Relaxed surfaces of Ta3B2 (P4/mbm)

Miller indices refer to the conventional cell with roughly a = 6.2 Å, c = 3.3 Å. A slab's termination, or an adsorbate's site, needn't be the most stable one. Unless it was free, the lattice is the bulk crystal's, which may come from another functional.

A (001) slab with Ta4 beyond the crystal's formula (B12Ta22), relaxed in r2SCAN:
34
Lattice="6.1831 0 0 0 6.1831 0 0 0 24.7591" pbc="T T F"
Ta 2.01 1.081 7.545
Ta 5.102 2.01 7.545
Ta 1.081 4.173 7.545
Ta 4.173 5.102 7.545
Ta 0 0 9.1
B 3.768 0.676 9.075
B 0.676 2.415 9.075
Ta 3.092 3.092 9.1
B 5.507 3.768 9.075
B 2.415 5.507 9.075
Ta 2 1.092 10.75
Ta 5.091 2 10.75
Ta 1.092 4.183 10.75
Ta 4.183 5.091 10.75
Ta 0 0 12.38
B 3.77 0.679 12.38
B 0.679 2.413 12.38
Ta 3.092 3.092 12.38
B 5.504 3.77 12.38
B 2.413 5.504 12.38
Ta 2 1.092 14.009
Ta 5.091 2 14.009
Ta 1.092 4.183 14.009
Ta 4.183 5.091 14.009
Ta 0 0 15.659
B 3.768 0.676 15.684
B 0.676 2.415 15.684
Ta 3.092 3.092 15.659
B 5.507 3.768 15.684
B 2.415 5.507 15.684
Ta 2.01 1.081 17.214
Ta 5.102 2.01 17.214
Ta 1.081 4.173 17.214
Ta 4.173 5.102 17.214

A (001) slab with Ta10 beyond the crystal's formula (B24Ta46), relaxed in r2SCAN:
70
Lattice="8.7443 0 0 0 8.7443 0 0 0 28.0454" pbc="T T F"
Ta 0 0 7.673
Ta 6.564 0.594 9.156
Ta 0.594 2.181 9.156
Ta 3.706 2.19 9.192
Ta 6.555 3.706 9.192
Ta 2.19 5.038 9.192
Ta 5.038 6.555 9.192
Ta 8.151 6.564 9.156
Ta 2.181 8.151 9.156
Ta 4.372 0 10.745
B 2.176 1.247 10.717
B 5.593 2.194 10.714
B 7.497 2.176 10.717
B 2.194 3.151 10.714
Ta 0 4.372 10.745
Ta 4.372 4.372 10.738
B 6.55 5.593 10.714
B 3.151 6.55 10.714
B 1.247 6.568 10.717
B 6.568 7.497 10.717
Ta 0 0 10.754
Ta 6.558 0.639 12.387
Ta 0.639 2.186 12.387
Ta 3.735 2.187 12.392
Ta 6.557 3.735 12.392
Ta 2.187 5.009 12.392
Ta 5.009 6.557 12.392
Ta 8.105 6.558 12.387
Ta 2.186 8.105 12.387
Ta 0 0 14.023
Ta 4.372 0 14.023
B 2.185 1.233 14.023
B 5.602 2.182 14.023
B 7.511 2.185 14.023
B 2.182 3.142 14.023
Ta 0 4.372 14.023
Ta 4.372 4.372 14.023
B 6.562 5.602 14.023
B 1.233 6.559 14.023
B 3.142 6.562 14.023
B 6.559 7.511 14.023
Ta 6.558 0.639 15.658
Ta 0.639 2.186 15.658
Ta 3.735 2.187 15.653
Ta 6.557 3.735 15.653
Ta 2.187 5.009 15.653
Ta 5.009 6.557 15.653
Ta 8.105 6.558 15.658
Ta 2.186 8.105 15.658
Ta 0 0 17.291
Ta 4.372 0 17.301
B 2.176 1.247 17.328
B 5.593 2.194 17.331
B 7.497 2.176 17.328
B 2.194 3.151 17.331
Ta 0 4.372 17.301
Ta 4.372 4.372 17.307
B 6.55 5.593 17.331
B 3.151 6.55 17.331
B 1.247 6.568 17.328
B 6.568 7.497 17.328
Ta 6.564 0.594 18.889
Ta 0.594 2.181 18.889
Ta 3.706 2.19 18.853
Ta 6.555 3.706 18.853
Ta 2.19 5.038 18.853
Ta 5.038 6.555 18.853
Ta 8.151 6.564 18.889
Ta 2.181 8.151 18.889
Ta 0 0 20.372

A (001) slab with Ta11 beyond the crystal's formula (B22Ta44), relaxed in r2SCAN:
66
Lattice="6.1831 0 0 0 12.3663 0 0 0 24.7591" pbc="T T F"
Ta 5.089 2.044 7.542
Ta 1.091 4.204 7.548
Ta 2.141 7.182 7.495
Ta 4.131 11.256 7.548
Ta 1.981 1.066 7.562
Ta 4.211 5.107 7.554
Ta 5.077 8.244 7.594
Ta 0.972 10.366 7.588
Ta 6.149 0.023 9.108
B 3.74 0.672 9.068
B 0.669 2.43 9.074
Ta 3.095 3.09 9.098
B 5.522 3.778 9.079
B 2.453 5.5 9.096
Ta 0.049 6.213 9.093
B 3.803 6.852 9.116
Ta 3.021 9.252 9.103
B 5.403 10.019 9.108
B 2.376 11.685 9.089
Ta 1.984 1.096 10.749
Ta 5.081 2.004 10.75
Ta 1.102 4.187 10.746
Ta 4.213 5.088 10.748
Ta 5.08 8.194 10.744
Ta 4.142 11.283 10.738
Ta 2.061 7.225 10.78
Ta 1.066 10.392 10.752
B 0.69 8.593 12.326
B 3.744 0.683 12.375
B 0.666 2.416 12.379
Ta 3.092 3.092 12.38
B 5.517 3.767 12.38
B 2.44 5.501 12.384
Ta 0.018 6.188 12.384
B 3.802 6.861 12.383
Ta 3.092 9.275 12.38
B 5.493 9.956 12.433
B 2.381 11.688 12.376
Ta 6.165 12.362 12.375
Ta 1.97 1.095 14.011
Ta 5.081 1.996 14.013
Ta 1.102 4.179 14.009
Ta 4.199 5.087 14.01
Ta 2.042 7.266 14.021
Ta 5.117 8.157 14.007
Ta 1.103 10.356 14.015
Ta 4.122 11.325 13.979
B 2.38 11.697 15.643
B 3.73 0.683 15.664
B 0.662 2.405 15.68
Ta 3.088 3.094 15.661
B 5.514 3.753 15.686
B 2.444 5.511 15.691
Ta 0.034 6.161 15.651
B 3.807 6.865 15.67
B 0.78 8.53 15.651
Ta 3.162 9.298 15.656
Ta 6.134 12.336 15.666
Ta 1.972 1.076 17.205
Ta 5.092 1.98 17.211
Ta 1.094 4.139 17.217
Ta 4.203 5.117 17.197
Ta 2.052 7.294 17.211
Ta 5.211 8.183 17.171
Ta 1.106 10.306 17.165
Ta 4.042 11.367 17.265
